Relaxed structures: Fm-3m CsF(100) on R-3m Cs2O(0001)

5 cells of CsF(100) on 6 of Cs2O(0001), with [011] along [1-210]; the film is strained by +2.6% and −1.3% in the plane and −0.1% along its normal. The learned potential PET-MAD placed the film on the substrate, for up to three pairs of terminations. DFT then relaxed up to 6 Å on each side of the interface, with the rest of the substrate held and the rest of the film rigid, and the same atoms of each slab alone.

The interface (71 Cs, 35 F and 18 O atoms), relaxed in r2SCAN+rVV10:
124
Lattice="4.1547 0 0 0 21.5882 0 0 0 50.4" pbc="T T F"
Cs 0.005 0.002 6.72
Cs 2.083 3.6 6.72
Cs 0.005 7.198 6.72
Cs 2.083 10.796 6.72
Cs 0.005 14.394 6.72
Cs 2.083 17.992 6.72
O 4.153 2.414 8.271
O 2.076 6.012 8.271
O 4.153 9.61 8.271
O 2.076 13.208 8.271
O 4.153 16.806 8.271
O 2.076 20.404 8.271
Cs 2.085 1.201 9.738
Cs 0.007 4.799 9.738
Cs 2.085 8.397 9.738
Cs 0.007 11.995 9.738
Cs 2.085 15.593 9.738
Cs 0.007 19.191 9.738
Cs 0 2.399 13.052
Cs 2.077 5.997 13.052
Cs 0 9.595 13.052
Cs 2.077 13.193 13.052
Cs 0 16.791 13.052
Cs 2.077 20.389 13.052
O 2.077 1.199 14.569
O 0 4.797 14.569
O 2.077 8.395 14.569
O 0 11.994 14.569
O 2.077 15.591 14.569
O 0 19.19 14.569
Cs 0 0 16.086
Cs 2.077 3.598 16.086
Cs 0 7.196 16.086
Cs 2.077 10.794 16.086
Cs 0 14.392 16.086
Cs 2.077 17.99 16.086
Cs 2.078 15.565 19.25
Cs 4.15 12.003 19.304
Cs 0.01 19.255 19.292
Cs 2.088 1.175 19.445
Cs 4.152 4.856 19.537
Cs 2.078 8.338 19.559
O 2.091 17.971 20.679
O 2.074 10.86 20.794
O 4.15 14.416 20.784
O 2.082 3.56 20.904
O 0.008 21.532 20.962
O 4.153 7.265 21.178
Cs 0.016 16.813 22.186
Cs 2.071 13.289 22.316
Cs 0.021 2.319 22.425
Cs 0.004 9.806 22.409
Cs 2.08 20.248 22.393
Cs 2.071 5.965 22.598
F 2.009 1.785 25.838
Cs 4.085 8.194 25.833
F 2.011 10.375 25.827
Cs 4.097 12.535 25.786
F 2.011 19.053 25.843
Cs 4.097 21.22 25.765
Cs 4.083 3.944 25.88
F 2.008 6.069 25.899
F 2.012 14.7 25.854
Cs 4.081 16.875 25.921
F 4.099 8.233 28.748
F 4.099 12.547 28.722
F 4.1 21.193 28.714
Cs 2.024 1.751 28.776
F 4.101 3.915 28.767
Cs 2.022 6.08 28.816
Cs 2.021 10.391 28.766
Cs 2.021 14.69 28.789
F 4.099 16.871 28.781
Cs 2.021 19.051 28.783
F 2.018 1.759 31.748
Cs 4.095 3.918 31.748
F 2.018 6.076 31.748
Cs 4.095 8.235 31.748
F 2.018 10.394 31.748
Cs 4.095 12.553 31.748
F 2.018 14.712 31.748
Cs 4.095 16.871 31.748
F 2.018 19.029 31.748
Cs 4.095 21.188 31.748
Cs 2.018 1.759 34.722
F 4.095 3.918 34.722
Cs 2.018 6.076 34.722
F 4.095 8.235 34.722
Cs 2.018 10.394 34.722
F 4.095 12.553 34.722
Cs 2.018 14.712 34.722
F 4.095 16.871 34.722
Cs 2.018 19.029 34.722
F 4.095 21.188 34.722
F 2.018 1.759 37.696
Cs 4.095 3.918 37.696
F 2.018 6.076 37.696
Cs 4.095 8.235 37.696
F 2.018 10.394 37.696
Cs 4.095 12.553 37.696
F 2.018 14.712 37.696
Cs 4.095 16.871 37.696
F 2.018 19.029 37.696
Cs 4.095 21.188 37.696
Cs 2.026 1.767 40.676
F 4.091 3.922 40.734
Cs 2.026 6.085 40.676
F 4.091 8.24 40.734
Cs 2.026 10.403 40.676
F 4.091 12.558 40.734
Cs 2.026 14.72 40.676
F 4.091 16.875 40.734
Cs 2.026 19.038 40.676
F 4.091 21.193 40.734
F 2.014 1.757 43.57
F 2.014 6.075 43.57
F 2.014 10.393 43.57
F 2.014 14.71 43.57
F 2.014 19.028 43.57
Cs 4.093 3.918 43.675
Cs 4.093 8.236 43.675
Cs 4.093 12.553 43.675
Cs 4.093 16.871 43.675
Cs 4.093 21.189 43.675

The strained slab of Fm-3m CsF(100) alone (35 Cs and 35 F atoms), relaxed in r2SCAN+rVV10:
70
Lattice="4.1547 0 0 0 21.5882 0 0 0 32" pbc="T T F"
Cs 4.083 3.919 7.046
Cs 4.087 8.234 7.045
Cs 4.088 12.552 7.029
Cs 4.088 21.189 7.029
F 2.006 1.759 7.138
F 2.005 6.08 7.146
F 2.006 10.396 7.14
F 2.005 14.708 7.14
Cs 4.082 16.87 7.053
F 2.004 19.03 7.142
F 4.092 3.916 9.993
F 4.09 8.228 9.993
F 4.094 12.55 9.985
F 4.101 16.869 9.993
F 4.1 21.185 9.985
Cs 2.023 1.746 10.053
Cs 2.017 6.069 10.062
Cs 2.017 10.39 10.05
Cs 2.027 14.7 10.054
Cs 2.029 19.025 10.056
F 2.022 1.748 13.045
Cs 4.099 3.907 13.045
F 2.022 6.065 13.045
Cs 4.099 8.224 13.045
F 2.022 10.383 13.045
Cs 4.099 12.542 13.045
F 2.022 14.701 13.045
Cs 4.099 16.86 13.045
F 2.022 19.018 13.045
Cs 4.099 21.177 13.045
Cs 2.022 1.748 16.019
F 4.099 3.907 16.019
Cs 2.022 6.065 16.019
F 4.099 8.224 16.019
Cs 2.022 10.383 16.019
F 4.099 12.542 16.019
Cs 2.022 14.701 16.019
F 4.099 16.86 16.019
Cs 2.022 19.018 16.019
F 4.099 21.177 16.019
F 2.022 1.748 18.992
Cs 4.099 3.907 18.992
F 2.022 6.065 18.992
Cs 4.099 8.224 18.992
F 2.022 10.383 18.992
Cs 4.099 12.542 18.992
F 2.022 14.701 18.992
Cs 4.099 16.86 18.992
F 2.022 19.018 18.992
Cs 4.099 21.177 18.992
Cs 2.031 1.756 21.972
F 4.096 3.911 22.03
Cs 2.031 6.074 21.972
F 4.096 8.229 22.03
Cs 2.031 10.392 21.972
F 4.096 12.547 22.03
Cs 2.031 14.709 21.972
F 4.096 16.864 22.03
Cs 2.031 19.027 21.972
F 4.096 21.182 22.03
F 2.018 1.746 24.867
F 2.018 6.064 24.867
F 2.018 10.382 24.867
F 2.018 14.699 24.867
F 2.018 19.017 24.867
Cs 4.098 3.907 24.971
Cs 4.098 8.225 24.971
Cs 4.098 12.542 24.971
Cs 4.098 16.86 24.971
Cs 4.098 21.178 24.971
